Relaxed surfaces of Sr4O3 (Pm-3m)

Miller indices refer to the conventional cell with roughly a = 5.2 Å. A slab's termination, or an adsorbate's site, needn't be the most stable one. Unless it was free, the lattice is the bulk crystal's, which may come from another functional.

A (100) slab with Sr4O2 beyond the crystal's formula (O14Sr20), relaxed in r2SCAN+rVV10:
34
Lattice="7.3724 0 0 0 7.3724 0 0 0 25.8262" pbc="T T F"
Sr 0.104 0.104 7.28
Sr 3.582 3.582 7.28
Sr 3.65 0.036 7.702
Sr 0.036 3.65 7.702
O 1.843 1.843 7.787
O 5.529 1.843 7.767
O 1.843 5.529 7.767
Sr 5.529 1.843 10.212
Sr 1.843 5.529 10.212
O 3.685 0.002 10.284
Sr 1.843 1.843 10.282
O 0.002 3.685 10.284
Sr 5.529 5.529 10.402
Sr 0 0 12.913
Sr 3.686 0 12.913
O 1.843 1.843 12.927
O 5.529 1.843 12.913
Sr 0 3.686 12.913
Sr 3.686 3.686 12.913
O 1.843 5.529 12.913
O 5.529 5.529 12.899
Sr 1.843 1.843 15.424
O 7.371 3.688 15.543
Sr 5.529 5.529 15.544
O 3.688 7.371 15.543
Sr 5.529 1.843 15.614
Sr 1.843 5.529 15.614
O 5.529 5.529 18.039
O 5.529 1.843 18.06
Sr 7.336 3.722 18.124
O 1.843 5.529 18.06
Sr 3.722 7.336 18.124
Sr 3.79 3.79 18.546
Sr 7.268 7.268 18.546

A (100) slab with Sr4 beyond the crystal's formula (O12Sr20), relaxed in r2SCAN+rVV10:
32
Lattice="7.3724 0 0 0 7.3724 0 0 0 25.8262" pbc="T T F"
Sr 0.331 0 6.972
Sr 3.355 3.686 6.972
Sr 3.634 0 7.712
O 1.843 1.843 7.733
Sr 0.052 3.686 7.712
O 1.843 5.529 7.733
Sr 1.843 1.843 10.239
Sr 1.843 5.529 10.239
O 3.676 0 10.278
Sr 5.529 1.843 10.324
O 0.01 3.686 10.278
Sr 5.529 5.529 10.324
Sr 0 0 12.913
Sr 3.686 0 12.913
O 1.843 1.843 12.934
O 5.529 1.843 12.892
Sr 0 3.686 12.913
Sr 3.686 3.686 12.913
O 1.843 5.529 12.934
O 5.529 5.529 12.892
O 3.696 0 15.548
Sr 1.843 1.843 15.502
O 7.362 3.686 15.548
Sr 1.843 5.529 15.502
Sr 5.529 1.843 15.587
Sr 5.529 5.529 15.587
Sr 3.738 0 18.114
O 5.529 1.843 18.093
Sr 7.32 3.686 18.114
O 5.529 5.529 18.093
Sr 7.042 0 18.854
Sr 4.017 3.686 18.854

A (100) slab with Sr4 beyond the crystal's formula (O12Sr20), relaxed in r2SCAN+rVV10:
32
Lattice="5.2131 0 0 0 10.4262 0 0 0 25.8262" pbc="T T F"
Sr 0 4.78 6.765
Sr 0 0.197 7.208
Sr 2.607 8.003 7.628
O 2.607 0.037 7.759
Sr 2.607 2.453 7.767
O 0 2.557 7.764
Sr 0 2.669 10.248
O 2.607 2.611 10.293
Sr 2.607 5.235 10.311
Sr 0 7.735 10.331
O 2.607 7.81 10.304
Sr 2.607 10.4 10.256
Sr 0 0.032 12.86
O 0 2.607 12.913
Sr 2.607 2.607 12.913
O 2.607 5.218 12.901
O 0 7.82 12.913
Sr 2.607 7.82 12.913
O 2.607 10.421 12.925
Sr 0 5.181 12.966
O 2.607 2.602 15.533
O 2.607 7.829 15.522
Sr 0 7.905 15.495
Sr 2.607 10.404 15.515
Sr 0 2.544 15.578
Sr 2.607 5.239 15.57
O 0 2.656 18.063
Sr 2.607 2.76 18.059
O 2.607 5.176 18.067
Sr 2.607 7.636 18.199
Sr 0 5.016 18.618
Sr 0 0.433 19.061

A (100) slab with Sr2O2 beyond the crystal's formula (O8Sr10), relaxed in r2SCAN+rVV10:
18
Lattice="5.2131 0 0 0 5.2131 0 0 0 25.8262" pbc="T T F"
Sr 0 0 7.459
Sr 2.607 2.607 7.738
O 2.607 0 7.838
O 0 2.607 7.838
Sr 2.607 0 10.272
Sr 0 2.607 10.272
O 2.607 2.607 10.3
Sr 0 0 12.913
O 2.607 0 12.913
O 0 2.607 12.913
Sr 2.607 2.607 12.913
O 2.607 2.607 15.527
Sr 2.607 0 15.554
Sr 0 2.607 15.554
O 2.607 0 17.988
O 0 2.607 17.988
Sr 2.607 2.607 18.088
Sr 0 0 18.367

A (100) slab with Sr4O2 beyond the crystal's formula (O14Sr20), relaxed in r2SCAN+rVV10:
34
Lattice="5.2131 0 0 0 10.4262 0 0 0 25.8262" pbc="T T F"
Sr 0 5.213 7.148
Sr 0 0 7.418
Sr 2.607 2.461 7.696
Sr 2.607 7.965 7.696
O 2.607 0 7.825
O 0 2.567 7.769
O 0 7.859 7.769
Sr 0 2.656 10.213
Sr 0 7.77 10.213
Sr 2.607 0 10.292
O 2.607 2.614 10.289
O 2.607 7.812 10.289
Sr 2.607 5.213 10.392
Sr 0 0 12.866
O 2.607 0 12.921
O 0 2.607 12.913
Sr 2.607 2.607 12.913
O 2.607 5.213 12.905
O 0 7.82 12.913
Sr 2.607 7.82 12.913
Sr 0 5.213 12.961
Sr 2.607 0 15.434
O 2.607 2.599 15.537
Sr 2.607 5.213 15.534
O 2.607 7.827 15.537
Sr 0 2.557 15.613
Sr 0 7.869 15.613
O 2.607 5.213 18.001
O 0 2.646 18.057
Sr 2.607 2.752 18.13
Sr 2.607 7.674 18.13
O 0 7.78 18.057
Sr 0 5.213 18.408
Sr 0 0 18.678

A (100) slab with Sr2 beyond the crystal's formula (O12Sr18), relaxed in r2SCAN+rVV10:
30
Lattice="7.3724 0 0 0 7.3724 0 0 0 25.8262" pbc="T T F"
Sr 1.054 0 6.924
Sr 3.287 3.686 7.004
O 1.721 2.084 7.751
Sr 7.35 3.686 7.792
O 1.721 5.289 7.751
Sr 1.912 1.812 10.161
Sr 1.912 5.56 10.161
Sr 5.492 1.783 10.327
O 7.354 3.686 10.29
Sr 5.492 5.589 10.327
O 3.697 0 10.479
O 5.539 1.854 12.843
O 5.539 5.519 12.843
Sr 0 0 12.913
Sr 3.686 0 12.913
Sr 0 3.686 12.913
Sr 3.686 3.686 12.913
O 1.834 1.854 12.983
O 1.834 5.519 12.983
O 3.675 0 15.347
Sr 1.881 1.783 15.499
O 0.019 3.686 15.536
Sr 1.881 5.589 15.499
Sr 5.46 1.812 15.665
Sr 5.46 5.56 15.665
Sr 0.022 3.686 18.034
O 5.651 2.084 18.075
O 5.651 5.289 18.075
Sr 4.085 3.686 18.822
Sr 6.319 0 18.903
